Relaxed surfaces of MnCo3Hf4 (Im-3m)

Miller indices refer to the conventional cell with roughly a = 6.3 Å. A slab's termination, or an adsorbate's site, needn't be the most stable one. Unless it was free, the lattice is the bulk crystal's, which may come from another functional.

A (110) slab (9 Co, 12 Hf and 3 Mn atoms, net moment 8.5 μB), relaxed in r2SCAN+rVV10 with the first 8 atoms held:
24
Lattice="5.4471 0 0 -1.8157 5.1356 0 0 0 26.1189" pbc="T T F"
Mn 0 0 11.948
Hf 2.724 0 11.948
Hf -0.908 2.568 11.948
Co 1.816 2.568 11.948
Hf 0.908 1.284 14.171
Co 3.631 1.284 14.171
Co 0 3.852 14.171
Hf 2.724 3.852 14.171
Hf 2.724 0 7.435
Hf -0.908 2.568 7.435
Mn 1.816 2.568 7.441
Co 0 0 7.698
Hf 0.893 1.263 9.741
Co 3.613 1.297 9.662
Co 0.019 3.838 9.662
Hf 2.739 3.873 9.741
Co 0 0 16.43
Hf 2.724 0 16.407
Hf -0.908 2.568 16.407
Mn 1.816 2.568 16.414
Co 3.634 1.282 18.424
Co -0.002 3.853 18.424
Hf 0.924 1.307 18.62
Hf 2.707 3.828 18.62

A (211) slab (12 Co, 16 Hf and 4 Mn atoms, net moment 14.7 μB), relaxed in r2SCAN+rVV10:
32
Lattice="5.4471 0 0 0 8.8951 0 0 0 25.2712" pbc="T T F"
Hf 2.714 2.378 7.587
Co 0.131 2.209 7.809
Mn 3.669 0.046 8.629
Hf 0.907 4.543 8.774
Hf 0.934 8.827 8.773
Co 3.605 4.306 8.99
Co 1.846 2.2 10.032
Hf 4.472 6.611 9.98
Hf 4.6 2.26 10.111
Co 1.768 6.691 10.135
Mn 0.006 4.461 11.337
Co 0.024 8.869 11.303
Hf 2.695 4.436 11.352
Hf 2.728 8.883 11.366
Hf 0.878 6.661 12.595
Co 3.627 6.67 12.583
Hf 0.937 2.213 12.676
Co 3.636 2.223 12.688
Mn 1.809 0.013 13.934
Hf 4.534 4.436 13.906
Hf 4.568 8.883 13.919
Co 1.792 4.421 13.968
Co 0.047 2.244 15.136
Co 5.417 6.648 15.239
Hf 2.662 6.707 15.16
Hf 2.79 2.163 15.292
Co 3.657 8.754 16.281
Hf 0.909 0.095 16.497
Hf 0.882 4.379 16.498
Mn 3.594 4.494 16.642
Co 1.684 6.656 17.462
Hf 4.549 6.826 17.684

A (321) slab (21 Co, 28 Hf and 7 Mn atoms, net moment 21.5 μB), relaxed in r2SCAN+rVV10 with the first 24 atoms held:
56
Lattice="5.4471 0 0 -1.8157 13.5875 0 0 0 27.6077" pbc="T T F"
Hf 0.908 0.485 11.703
Co 3.631 0.485 11.703
Co 0 7.279 11.703
Hf 2.724 7.279 11.703
Hf 0.908 4.853 12.543
Co 3.631 4.853 12.543
Mn 0 11.646 12.543
Hf 2.724 11.646 12.543
Co 1.816 2.426 13.384
Hf 4.539 2.426 13.384
Hf 0.908 9.22 13.384
Co 3.631 9.22 13.384
Co 0 0 14.224
Hf 2.724 0 14.224
Hf -0.908 6.794 14.224
Mn 1.816 6.794 14.224
Co 0 4.367 15.065
Hf 2.724 4.367 15.065
Hf -0.908 11.161 15.065
Co 1.816 11.161 15.065
Hf 0.908 1.941 15.905
Mn 3.631 1.941 15.905
Co 0 8.735 15.905
Hf 2.724 8.735 15.905
Mn 1.885 12.667 7.509
Hf -0.848 12.567 7.609
Hf 2.729 10.178 8.287
Co 0.016 10.269 8.555
Mn 3.631 7.715 9.097
Hf 0.907 7.76 9.13
Hf 4.584 1.055 9.15
Co 1.843 0.771 9.32
Hf 4.576 5.277 9.971
Co 3.623 12.145 9.966
Hf 0.935 12.124 10.091
Co 1.814 5.468 10.196
Hf 2.642 2.948 10.706
Co 1.84 9.671 10.811
Mn -0.073 2.917 10.853
Hf -0.887 9.731 10.879
Co 3.715 6.311 16.668
Hf 2.716 13.115 16.743
Hf 1.003 6.294 16.807
Co -0.013 13.126 16.767
Co 1.839 3.778 17.405
Hf 0.857 10.682 17.549
Hf 4.528 3.886 17.597
Mn 3.61 10.678 17.561
Co -0.002 1.412 18.232
Co 1.814 8.426 18.254
Hf 2.744 1.476 18.421
Hf -0.943 8.216 18.434
Co 1.788 12.555 19.038
Hf -0.948 12.621 19.264
Co -0.183 10.242 19.806
Hf 2.676 10.227 19.931

A (111) slab (18 Co, 24 Hf and 6 Mn atoms, net moment 17.5 μB), relaxed in r2SCAN+rVV10 with the first 24 atoms held:
48
Lattice="8.8951 0 0 4.4476 7.7034 0 0 0 26.8021" pbc="T T F"
Co 2.224 1.284 11.131
Co 6.671 1.284 11.131
Co 4.448 5.136 11.131
Mn 8.895 5.136 11.131
Hf 4.448 2.568 12.039
Hf 8.895 2.568 12.039
Hf 6.671 6.42 12.039
Hf 11.119 6.42 12.039
Mn 0 0 12.947
Co 4.448 0 12.947
Co 2.224 3.852 12.947
Co 6.671 3.852 12.947
Hf 2.224 1.284 13.855
Hf 6.671 1.284 13.855
Hf 4.448 5.136 13.855
Hf 8.895 5.136 13.855
Mn 4.448 2.568 14.763
Co 8.895 2.568 14.763
Co 6.671 6.42 14.763
Co 11.119 6.42 14.763
Hf 0 0 15.671
Hf 4.448 0 15.671
Hf 2.224 3.852 15.671
Hf 6.671 3.852 15.671
Mn 0 0 7.594
Hf 2.357 1.361 8.506
Hf 6.538 1.361 8.506
Hf 4.448 4.982 8.506
Co 8.895 2.369 9.448
Co 6.499 6.519 9.448
Co 11.291 6.519 9.448
Mn 4.448 2.568 9.48
Hf 6.748 3.896 10.137
Hf 11.042 3.896 10.137
Hf 8.895 7.614 10.137
Hf 0 0 10.288
Co 2.233 1.289 16.499
Co 6.662 1.289 16.499
Co 4.448 5.125 16.499
Mn 8.895 5.136 16.522
Hf 8.895 2.496 17.481
Hf 4.448 2.568 17.471
Hf 6.609 6.456 17.481
Hf 11.182 6.456 17.481
Co 6.839 3.949 18.134
Co 10.951 3.949 18.134
Co 8.895 7.51 18.134
Hf 8.895 5.136 19.043
